Relaxed crystal structures

Ca3In2O6 (I4/mmm), relaxed in HSE06:
{"group": "I4/mmm", "cell": {"a": 4.053, "c": 19.39}, "sites": [["Ca", "2a", 0, 0, 0], ["Ca", "4e", 0, 0, 0.1843], ["In", "4e", 0, 0, 0.4002], ["O", "4e", 0, 0, 0.2947], ["O", "8g", 0, 0.5, 0.0782]]}

Ba3Ga2O6 (I4/mmm), relaxed in HSE06:
{"group": "I4/mmm", "cell": {"a": 3.954, "c": 21.635}, "sites": [["Ba", "2a", 0, 0, 0], ["Ba", "4e", 0, 0, 0.1817], ["Ga", "4e", 0, 0, 0.3944], ["O", "4e", 0, 0, 0.3082], ["O", "8g", 0, 0.5, 0.087]]}
